Relaxed crystal structures

Cs2PdBrF3 (Amm2), relaxed in r2SCAN+rVV10:
{"group": "Amm2", "cell": {"a": 4.109, "b": 10.61, "c": 7.974}, "sites": [["Cs", "4d", 0, 0.204, 0], ["Pd", "2b", 0.5, 0, 0.2944], ["Br", "2b", 0.5, 0, 0.5974], ["F", "2b", 0.5, 0, 0.0424], ["F", "4e", 0.5, 0.1854, 0.2835]]}

Cs4PdBr2 (I-42d), relaxed in r2SCAN+rVV10:
{"group": "I-42d", "cell": {"a": 10.485, "c": 10.754}, "sites": [["Cs", "16e", 0.0732, 0.8185, 0.292], ["Pd", "4a", 0, 0, 0], ["Br", "8d", 0.6173, 0.25, 0.125]]}

Cs2Pd (Pnma), no spin, relaxed in r2SCAN+rVV10:
{"group": "Pnma", "cell": {"a": 8.461, "b": 5.545, "c": 10.371}, "sites": [["Pd", "4c", 0.2487, 0.25, 0.1046], ["Cs", "4c", 0.1612, 0.25, 0.4247], ["Cs", "4c", 0.0217, 0.25, 0.8152]]}

Rb2PdI3Br (Amm2), relaxed in r2SCAN+rVV10:
{"group": "Amm2", "cell": {"a": 4.66, "b": 10.758, "c": 11.611}, "sites": [["Rb", "4d", 0, 0.2654, 0], ["Pd", "2b", 0.5, 0, 0.2509], ["Br", "2b", 0.5, 0, 0.4662], ["I", "2b", 0.5, 0, 0.0264], ["I", "4e", 0.5, 0.2456, 0.2507]]}

Cs2PdBr4 (I4/mmm), no spin, relaxed in r2SCAN+rVV10:
{"group": "I4/mmm", "cell": {"a": 7.677, "c": 9.683}, "sites": [["Cs", "4d", 0, 0.5, 0.25], ["Pd", "2a", 0, 0, 0], ["Br", "8h", 0.2265, 0.2265, 0]]}

Cs2PdI5Br (Fmm2), relaxed in r2SCAN+rVV10:
{"group": "Fmm2", "cell": {"a": 9.004, "b": 12.512, "c": 12.461}, "sites": [["Cs", "8b", 0.25, 0.25, 0.246], ["Pd", "4a", 0, 0, -0.0021], ["Br", "4a", 0, 0, 0.1984], ["I", "4a", 0, 0, 0.7865], ["I", "8c", 0, 0.211, -0.0026], ["I", "8d", 0.3389, 0, -0.0097]]}

Cs4PdIBr (I212121), relaxed in r2SCAN+rVV10:
{"group": "I2_12_12_1", "cell": {"a": 10.726, "b": 10.658, "c": 11.005}, "sites": [["I", "4a", 0.3838, 0, 0.25], ["Br", "4b", 0.25, 0.363, 0], ["Pd", "4c", 0, 0.25, 0.3763], ["Cs", "8d", 0.0665, 0.0711, 0.0872], ["Cs", "8d", 0.3096, 0.3287, 0.3357]]}

Cs2PdI5Br (Fmm2), relaxed in r2SCAN:
{"group": "Fmm2", "cell": {"a": 9.169, "b": 12.757, "c": 12.7}, "sites": [["Cs", "8b", 0.25, 0.25, 0.246], ["Pd", "4a", 0, 0, -0.0021], ["Br", "4a", 0, 0, 0.1946], ["I", "4a", 0, 0, 0.7904], ["I", "8c", 0, 0.2073, -0.0023], ["I", "8d", 0.3437, 0, -0.0095]]}

Cs2PdI6 (I4/mmm), no spin, relaxed in r2SCAN+rVV10:
{"group": "I4/mmm", "cell": {"a": 8.949, "c": 9.045}, "sites": [["Cs", "4d", 0, 0.5, 0.25], ["Pd", "2a", 0, 0, 0], ["I", "8h", 0.2094, 0.2094, 0], ["I", "4e", 0, 0, 0.3398]]}
